Relaxed structures: F-43m VFeSb(110) on I-42d CuGaSe2(110)

2 cells of VFeSb(110) on 1 of CuGaSe2(110), with [1-12] along [1-11]; the film is strained by −2.5% and −3.8% in the plane and +3.6% along its normal. The learned potential PET-MAD placed the film on the substrate, for up to three pairs of terminations. DFT then relaxed up to 6 Å on each side of the interface, with the rest of the substrate held and the rest of the film rigid, and the same atoms of each slab alone.

The interface (12 Cu, 22 Fe, 12 Ga, 22 Sb, 24 Se and 22 V atoms), relaxed in r2SCAN+rVV10:
114
Lattice="6.7912 0 0 -2.1829 6.4309 0 0 0 60.48" pbc="T T F"
Se 3.39 2.473 7.533
Se -1.146 5.7 7.875
Ga 3.076 0.388 8.453
Cu 5.298 3.41 8.478
Cu 2.5 3.028 9.675
Ga 6.724 0.004 9.872
Se 0.098 2.423 9.887
Se 2.306 5.522 9.883
Se 3.437 2.401 11.818
Ga -1.067 3.226 11.843
Cu 1.205 6.423 11.828
Se -1.071 5.647 11.863
Cu 0 0 13.821
Se 0.021 2.399 13.837
Ga 2.304 3.215 13.821
Se 2.343 5.639 13.806
Ga 3.396 0 15.799
Se 3.435 2.424 15.815
Cu -1.091 3.215 15.799
Se -1.07 5.615 15.784
Ga 0 0 17.777
Se 0.039 2.424 17.762
Cu 2.304 3.215 17.777
Se 2.326 5.615 17.792
Se 3.417 2.399 19.74
Cu 3.396 0 19.755
Ga -1.091 3.215 19.755
Se -1.052 5.639 19.77
Cu 0 0 21.733
Se 0.021 2.399 21.748
Ga 2.304 3.215 21.733
Se 2.343 5.639 21.718
Ga 3.396 0 23.711
Se 3.435 2.424 23.726
Cu -1.091 3.215 23.711
Se -1.07 5.615 23.695
Cu 2.28 3.232 25.647
Ga -0.002 0.013 25.678
Se 0.029 2.434 25.689
Se 2.326 5.619 25.71
Se 3.422 2.376 27.574
Ga -1.086 3.205 27.722
Se -1.028 5.64 27.654
Cu 1.24 6.416 27.691
Ga 2.474 3.237 29.557
Cu 4.607 6.329 29.574
Se 0.055 2.357 29.728
Se 2.281 5.695 29.719
Sb -0.942 5.501 31.63
Sb 3.593 2.259 31.741
V 5.816 0.637 31.77
Fe -0.828 3.002 31.809
V 1.321 3.901 31.794
Fe 1.437 6.217 31.862
V 2.442 0.619 33.791
Fe 2.5 3.043 33.799
V 4.773 3.868 33.786
Fe -1.968 6.232 33.796
Sb 0.201 2.238 33.879
Sb 2.517 5.472 33.901
Sb 3.571 2.271 35.901
Fe -0.887 3.033 35.934
V 1.341 3.866 35.947
Sb -0.915 5.485 35.913
Fe 1.414 6.249 35.944
V 5.83 0.655 35.952
V 2.433 0.652 38.018
Sb 0.177 2.269 38.017
Fe 2.512 3.031 38.018
V 4.737 3.868 38.018
Sb 2.481 5.485 38.017
Fe -1.975 6.246 38.018
V 5.829 0.652 40.12
Sb 3.573 2.269 40.119
Fe -0.884 3.031 40.12
V 1.341 3.868 40.12
Sb -0.915 5.485 40.119
Fe 1.421 6.246 40.12
V 2.433 0.652 42.222
Sb 0.177 2.269 42.221
Fe 2.512 3.031 42.222
V 4.737 3.868 42.222
Sb 2.481 5.485 42.221
Fe -1.975 6.246 42.222
V 5.829 0.652 44.324
Sb 3.573 2.269 44.323
Fe -0.884 3.031 44.324
V 1.341 3.868 44.324
Sb -0.915 5.485 44.323
Fe 1.421 6.246 44.324
V 2.433 0.652 46.426
Sb 0.177 2.269 46.425
Fe 2.512 3.031 46.426
V 4.737 3.868 46.426
Sb 2.481 5.485 46.425
Fe -1.975 6.246 46.426
V 5.803 0.672 48.477
Fe -0.915 3.051 48.462
V 1.316 3.888 48.477
Fe 1.389 6.267 48.462
Sb 3.543 2.29 48.568
Sb -0.944 5.505 48.568
Sb 0.158 2.284 50.521
Sb 2.463 5.5 50.521
V 2.412 0.669 50.748
Fe 2.459 3.068 50.65
V 4.716 3.884 50.748
Fe -2.028 6.283 50.65
V 5.711 0.74 52.502
Fe -0.968 3.091 52.524
V 1.223 3.955 52.502
Fe 1.336 6.306 52.524
Sb 3.421 2.377 52.949
Sb -1.066 5.593 52.949

The strained slab of F-43m VFeSb(110) alone (22 Fe, 22 Sb and 22 V atoms), relaxed in r2SCAN+rVV10:
66
Lattice="6.7912 0 0 -2.1829 6.4309 0 0 0 34.56" pbc="T T F"
Sb 3.453 2.362 6.505
Sb -1.034 5.577 6.505
V 5.78 0.695 7.032
Fe -0.92 3.063 6.987
V 1.293 3.91 7.032
Fe 1.384 6.278 6.987
V 2.516 0.601 8.783
Fe 2.529 3.024 8.819
V 4.82 3.816 8.783
Fe -1.958 6.239 8.82
Sb 0.248 2.225 8.989
Sb 2.553 5.441 8.989
Sb 3.6 2.257 10.944
Sb -0.888 5.472 10.944
V 5.86 0.638 11.025
Fe -0.855 3.016 11.018
V 1.373 3.853 11.025
Fe 1.449 6.232 11.018
V 2.473 0.63 13.078
Sb 0.217 2.248 13.077
Fe 2.553 3.009 13.077
V 4.778 3.846 13.078
Sb 2.522 5.463 13.077
Fe -1.934 6.224 13.077
V 5.869 0.63 15.18
Sb 3.613 2.248 15.179
Fe -0.843 3.009 15.179
V 1.382 3.846 15.18
Sb -0.874 5.463 15.179
Fe 1.461 6.224 15.179
V 2.473 0.63 17.282
Sb 0.217 2.248 17.281
Fe 2.553 3.009 17.281
V 4.778 3.846 17.282
Sb 2.522 5.463 17.281
Fe -1.934 6.224 17.281
V 5.869 0.63 19.384
Sb 3.613 2.248 19.383
Fe -0.843 3.009 19.383
V 1.382 3.846 19.384
Sb -0.874 5.463 19.383
Fe 1.461 6.224 19.383
V 2.473 0.63 21.486
Sb 0.217 2.248 21.485
Fe 2.553 3.009 21.485
V 4.778 3.846 21.486
Sb 2.522 5.463 21.485
Fe -1.934 6.224 21.485
V 5.843 0.65 23.537
Fe -0.875 3.029 23.521
V 1.356 3.866 23.537
Fe 1.429 6.245 23.521
Sb 3.583 2.268 23.628
Sb -0.904 5.483 23.628
Sb 0.199 2.262 25.581
Sb 2.503 5.478 25.581
Fe 2.5 3.046 25.71
Fe -1.987 6.261 25.71
V 2.453 0.647 25.808
V 4.757 3.862 25.808
V 5.751 0.718 27.562
Fe -0.928 3.069 27.583
V 1.264 3.933 27.562
Fe 1.376 6.284 27.583
Sb 3.462 2.355 28.008
Sb -1.025 5.571 28.008
